Relaxed structures from a DFT study of the Zr adatom on Al-terminated L12 Al3Zr(110)

They can include metastable forms and reference structures, such as a clean host or a free molecule. Learned potentials proposed many of the starting structures, and made any amorphous part.

A slab (Al66Zr19), relaxed in r2SCAN with the first 36 atoms held:
85
Lattice="12.259 0 0 0 11.5579 0 0 0 24" pbc="T T F"
Al 2.043 1.445 6.5
Al 6.13 1.445 6.5
Al 10.216 1.445 6.5
Al 2.043 4.334 6.5
Al 6.13 4.334 6.5
Al 10.216 4.334 6.5
Al 2.043 7.224 6.5
Al 6.13 7.224 6.5
Al 10.216 7.224 6.5
Al 2.043 10.113 6.5
Al 6.13 10.113 6.5
Al 10.216 10.113 6.5
Zr 0 0 7.945
Zr 4.086 0 7.945
Zr 8.173 0 7.945
Al 0 2.889 7.945
Al 4.086 2.889 7.945
Al 8.173 2.889 7.945
Zr 0 5.779 7.945
Zr 4.086 5.779 7.945
Zr 8.173 5.779 7.945
Al 0 8.668 7.945
Al 4.086 8.668 7.945
Al 8.173 8.668 7.945
Al 2.043 1.445 9.389
Al 6.13 1.445 9.389
Al 10.216 1.445 9.389
Al 2.043 4.334 9.389
Al 6.13 4.334 9.389
Al 10.216 4.334 9.389
Al 2.043 7.224 9.389
Al 6.13 7.224 9.389
Al 10.216 7.224 9.389
Al 2.043 10.113 9.389
Al 6.13 10.113 9.389
Al 10.216 10.113 9.389
Al 4.091 0 10.836
Al 8.168 0 10.836
Al 0 5.791 10.838
Al 4.091 5.779 10.836
Al 8.168 5.779 10.836
Al 0 11.546 10.837
Zr 0 2.889 10.89
Zr 4.088 2.889 10.88
Zr 8.171 2.889 10.88
Zr 0 8.668 10.879
Zr 4.085 8.668 10.873
Zr 8.174 8.668 10.873
Al 2.051 1.447 12.325
Al 10.208 1.447 12.325
Al 6.13 1.472 12.339
Al 2.051 4.332 12.325
Al 6.13 4.307 12.339
Al 10.208 4.332 12.326
Al 2.037 7.243 12.333
Al 6.13 7.247 12.327
Al 10.223 7.243 12.333
Al 2.037 10.094 12.333
Al 6.13 10.09 12.327
Al 10.223 10.094 12.333
Zr 0 0.002 13.712
Zr 4.08 0.001 13.691
Zr 8.179 0.001 13.691
Al 0 2.889 13.727
Zr 0 5.777 13.712
Zr 4.08 5.778 13.691
Zr 8.179 5.778 13.691
Al 4.084 2.889 13.93
Al 8.175 2.889 13.93
Al 4.097 8.668 13.926
Al 8.162 8.668 13.926
Al 0 8.668 13.976
Al 6.13 1.504 15.163
Al 6.129 4.275 15.163
Al 2.076 7.287 15.153
Al 6.13 7.27 15.151
Al 10.183 7.287 15.153
Al 2.076 10.05 15.153
Al 6.129 10.067 15.151
Al 10.183 10.05 15.153
Al 2.07 1.444 15.252
Al 10.189 1.444 15.252
Al 2.07 4.335 15.252
Al 10.189 4.335 15.252
Zr 0 2.89 16.429

A slab (Al66Zr19), relaxed in r2SCAN with the first 36 atoms held:
85
Lattice="12.259 0 0 0 11.5579 0 0 0 24" pbc="T T F"
Al 2.043 1.445 6.5
Al 6.13 1.445 6.5
Al 10.216 1.445 6.5
Al 2.043 4.334 6.5
Al 6.13 4.334 6.5
Al 10.216 4.334 6.5
Al 2.043 7.224 6.5
Al 6.13 7.224 6.5
Al 10.216 7.224 6.5
Al 2.043 10.113 6.5
Al 6.13 10.113 6.5
Al 10.216 10.113 6.5
Zr 0 0 7.945
Zr 4.086 0 7.945
Zr 8.173 0 7.945
Al 0 2.889 7.945
Al 4.086 2.889 7.945
Al 8.173 2.889 7.945
Zr 0 5.779 7.945
Zr 4.086 5.779 7.945
Zr 8.173 5.779 7.945
Al 0 8.668 7.945
Al 4.086 8.668 7.945
Al 8.173 8.668 7.945
Al 2.043 1.445 9.389
Al 6.13 1.445 9.389
Al 10.216 1.445 9.389
Al 2.043 4.334 9.389
Al 6.13 4.334 9.389
Al 10.216 4.334 9.389
Al 2.043 7.224 9.389
Al 6.13 7.224 9.389
Al 10.216 7.224 9.389
Al 2.043 10.113 9.389
Al 6.13 10.113 9.389
Al 10.216 10.113 9.389
Al 4.092 0.003 10.828
Al 8.162 0 10.829
Al 0.005 5.787 10.817
Al 0.004 11.554 10.825
Zr -0.001 2.889 10.866
Zr 4.083 2.897 10.895
Zr 8.175 2.89 10.908
Al 4.086 5.781 10.856
Al 8.161 5.775 10.858
Zr 4.089 8.669 10.865
Zr 8.167 8.667 10.867
Zr 12.256 8.672 10.867
Al 2.045 1.452 12.311
Al 6.125 1.473 12.341
Al 10.217 1.469 12.341
Al 10.221 4.319 12.33
Al 10.205 7.244 12.322
Al 2.053 7.283 12.34
Al 2.037 10.108 12.308
Al 6.129 10.075 12.327
Al 10.213 10.086 12.329
Al 2.05 4.293 12.44
Al 6.129 4.312 12.37
Al 6.127 7.235 12.35
Zr 0.001 5.847 13.623
Zr 12.242 -0.001 13.685
Al 0.063 2.905 13.735
Zr 4.064 5.795 13.718
Zr 8.203 5.762 13.741
Zr 4.088 11.546 13.661
Zr 8.177 11.548 13.668
Al -0.001 8.704 13.942
Al 4.081 8.676 13.94
Al 8.163 8.653 13.929
Al 3.997 2.905 13.996
Al 8.205 2.889 14.018
Al 6.11 1.469 15.14
Al 2.05 10.062 15.129
Al 6.13 10.064 15.148
Al 10.126 1.357 15.226
Al 2.075 1.464 15.166
Al 6.076 4.272 15.188
Al 10.416 4.287 15.21
Al 2.03 7.317 15.202
Al 6.131 7.285 15.17
Al 10.227 7.302 15.159
Al 10.17 10.031 15.153
Zr 1.848 4.376 15.518
Al 12.173 2.39 16.362

A slab (Al66Zr19), relaxed in r2SCAN with the first 36 atoms held:
85
Lattice="12.259 0 0 0 11.5579 0 0 0 24" pbc="T T F"
Al 2.043 1.445 6.5
Al 6.13 1.445 6.5
Al 10.216 1.445 6.5
Al 2.043 4.334 6.5
Al 6.13 4.334 6.5
Al 10.216 4.334 6.5
Al 2.043 7.224 6.5
Al 6.13 7.224 6.5
Al 10.216 7.224 6.5
Al 2.043 10.113 6.5
Al 6.13 10.113 6.5
Al 10.216 10.113 6.5
Zr 0 0 7.945
Zr 4.086 0 7.945
Zr 8.173 0 7.945
Al 0 2.889 7.945
Al 4.086 2.889 7.945
Al 8.173 2.889 7.945
Zr 0 5.779 7.945
Zr 4.086 5.779 7.945
Zr 8.173 5.779 7.945
Al 0 8.668 7.945
Al 4.086 8.668 7.945
Al 8.173 8.668 7.945
Al 2.043 1.445 9.389
Al 6.13 1.445 9.389
Al 10.216 1.445 9.389
Al 2.043 4.334 9.389
Al 6.13 4.334 9.389
Al 10.216 4.334 9.389
Al 2.043 7.224 9.389
Al 6.13 7.224 9.389
Al 10.216 7.224 9.389
Al 2.043 10.113 9.389
Al 6.13 10.113 9.389
Al 10.216 10.113 9.389
Al 0.001 0.005 10.808
Al 4.092 0.004 10.83
Al 8.167 0 10.827
Al 0.011 5.781 10.807
Zr 0.002 2.899 10.859
Zr 4.083 2.897 10.899
Zr 8.171 2.888 10.89
Al 4.096 5.778 10.856
Al 8.158 5.772 10.863
Zr 4.093 8.668 10.879
Zr 8.173 8.663 10.892
Zr 12.257 8.672 10.871
Al 2.043 1.456 12.325
Al 6.125 1.478 12.344
Al 10.218 1.466 12.312
Al 6.128 7.224 12.347
Al 2.051 7.259 12.339
Al 2.046 10.097 12.296
Al 6.132 10.091 12.334
Al 10.209 10.109 12.294
Al 2.049 4.279 12.432
Al 6.132 4.309 12.359
Al 10.208 4.293 12.36
Al 10.211 7.247 12.354
Zr 12.253 5.794 13.581
Zr 12.257 11.53 13.619
Zr 8.179 0.01 13.657
Zr 4.064 5.792 13.724
Zr 8.202 5.765 13.742
Zr 4.08 11.545 13.66
Al 0.031 2.86 13.838
Al 12.252 8.668 13.925
Al 3.994 2.894 14.043
Al 8.207 2.892 14.026
Al 4.077 8.675 13.958
Al 8.18 8.678 13.971
Al 6.116 1.464 15.13
Al 10.262 1.473 15.119
Al 2.025 10.064 15.105
Al 6.125 10.085 15.143
Al 10.23 10.117 15.101
Al 1.987 1.466 15.181
Al 6.094 4.279 15.168
Al 2.043 7.262 15.249
Al 6.138 7.287 15.165
Al 10.437 4.28 15.31
Al 10.176 7.333 15.278
Zr 1.78 4.402 15.596
Al 12.123 6.206 16.57

A slab (Al66Zr19), relaxed in r2SCAN with the first 36 atoms held:
85
Lattice="12.259 0 0 0 11.5579 0 0 0 24" pbc="T T F"
Al 2.043 1.445 6.5
Al 6.13 1.445 6.5
Al 10.216 1.445 6.5
Al 2.043 4.334 6.5
Al 6.13 4.334 6.5
Al 10.216 4.334 6.5
Al 2.043 7.224 6.5
Al 6.13 7.224 6.5
Al 10.216 7.224 6.5
Al 2.043 10.113 6.5
Al 6.13 10.113 6.5
Al 10.216 10.113 6.5
Zr 0 0 7.945
Zr 4.086 0 7.945
Zr 8.173 0 7.945
Al 0 2.889 7.945
Al 4.086 2.889 7.945
Al 8.173 2.889 7.945
Zr 0 5.779 7.945
Zr 4.086 5.779 7.945
Zr 8.173 5.779 7.945
Al 0 8.668 7.945
Al 4.086 8.668 7.945
Al 8.173 8.668 7.945
Al 2.043 1.445 9.389
Al 6.13 1.445 9.389
Al 10.216 1.445 9.389
Al 2.043 4.334 9.389
Al 6.13 4.334 9.389
Al 10.216 4.334 9.389
Al 2.043 7.224 9.389
Al 6.13 7.224 9.389
Al 10.216 7.224 9.389
Al 2.043 10.113 9.389
Al 6.13 10.113 9.389
Al 10.216 10.113 9.389
Al 0 0 10.833
Al 4.096 0 10.835
Al 8.163 0 10.835
Al 0 5.779 10.822
Al 4.085 5.779 10.829
Al 8.174 5.779 10.829
Zr 0 2.891 10.892
Zr 4.087 2.888 10.883
Zr 8.172 2.888 10.883
Zr 0 8.667 10.892
Zr 4.087 8.67 10.883
Zr 8.172 8.67 10.883
Al 6.13 1.466 12.332
Al 2.048 4.327 12.312
Al 6.13 4.317 12.329
Al 10.211 4.327 12.312
Al 2.048 7.231 12.312
Al 6.13 7.241 12.329
Al 10.211 7.231 12.312
Al 6.13 10.092 12.332
Al 2.059 1.483 12.354
Al 10.2 1.483 12.354
Al 2.059 10.075 12.354
Al 10.2 10.075 12.354
Zr 0 0 13.633
Zr 4.092 0 13.683
Zr 8.167 0 13.683
Zr 0 5.779 13.651
Zr 4.085 5.779 13.672
Zr 8.174 5.779 13.672
Al 0 2.879 13.98
Al 4.077 2.892 13.956
Al 8.182 2.892 13.956
Al 0 8.679 13.98
Al 4.077 8.665 13.956
Al 8.182 8.665 13.956
Al 2.04 4.307 15.127
Al 10.219 4.307 15.127
Al 2.04 7.251 15.127
Al 10.219 7.251 15.127
Al 6.13 1.501 15.153
Al 6.13 4.288 15.153
Al 6.13 7.269 15.152
Al 6.13 10.057 15.153
Al 2.074 1.512 15.27
Al 10.185 1.512 15.27
Al 2.074 10.046 15.27
Al 10.185 10.046 15.27
Zr 0 0 16.489

A slab (Al66Zr19), relaxed in r2SCAN with the first 36 atoms held:
85
Lattice="12.259 0 0 0 11.5579 0 0 0 24" pbc="T T F"
Al 2.043 1.445 6.5
Al 6.13 1.445 6.5
Al 10.216 1.445 6.5
Al 2.043 4.334 6.5
Al 6.13 4.334 6.5
Al 10.216 4.334 6.5
Al 2.043 7.224 6.5
Al 6.13 7.224 6.5
Al 10.216 7.224 6.5
Al 2.043 10.113 6.5
Al 6.13 10.113 6.5
Al 10.216 10.113 6.5
Zr 0 0 7.945
Zr 4.086 0 7.945
Zr 8.173 0 7.945
Al 0 2.889 7.945
Al 4.086 2.889 7.945
Al 8.173 2.889 7.945
Zr 0 5.779 7.945
Zr 4.086 5.779 7.945
Zr 8.173 5.779 7.945
Al 0 8.668 7.945
Al 4.086 8.668 7.945
Al 8.173 8.668 7.945
Al 2.043 1.445 9.389
Al 6.13 1.445 9.389
Al 10.216 1.445 9.389
Al 2.043 4.334 9.389
Al 6.13 4.334 9.389
Al 10.216 4.334 9.389
Al 2.043 7.224 9.389
Al 6.13 7.224 9.389
Al 10.216 7.224 9.389
Al 2.043 10.113 9.389
Al 6.13 10.113 9.389
Al 10.216 10.113 9.389
Al 0.005 0.003 10.828
Al 4.076 0 10.83
Al 8.177 5.787 10.817
Al 8.176 11.554 10.825
Zr 4.089 2.89 10.908
Zr 8.172 2.889 10.866
Zr 12.256 2.897 10.895
Al 0 5.781 10.856
Al 4.074 5.775 10.858
Zr 0.002 8.669 10.865
Zr 4.081 8.667 10.867
Zr 8.17 8.673 10.867
Al 2.039 1.473 12.341
Al 6.13 1.469 12.341
Al 10.217 1.452 12.311
Al 6.135 4.32 12.33
Al 6.119 7.244 12.322
Al 10.225 7.283 12.34
Al 2.042 10.075 12.327
Al 6.127 10.086 12.328
Al 10.209 10.108 12.309
Al 2.042 4.312 12.37
Al 10.223 4.293 12.44
Al 2.04 7.235 12.351
Zr 8.174 5.847 13.623
Zr 8.156 -0.001 13.685
Al 8.235 2.905 13.736
Zr 4.117 5.762 13.741
Zr 12.237 5.795 13.718
Zr 0.002 11.545 13.661
Zr 4.091 11.548 13.669
Al 4.077 8.653 13.929
Al 8.172 8.704 13.942
Al 12.254 8.677 13.94
Al 4.119 2.889 14.018
Al 12.169 2.905 13.996
Al 2.024 1.469 15.14
Al 2.044 10.064 15.149
Al 10.222 10.062 15.129
Al 6.04 1.358 15.226
Al 10.247 1.464 15.166
Al 1.99 4.272 15.188
Al 6.329 4.288 15.21
Al 2.045 7.285 15.17
Al 6.141 7.302 15.16
Al 10.202 7.317 15.202
Al 6.084 10.031 15.153
Zr 10.02 4.375 15.518
Al 8.086 2.39 16.363
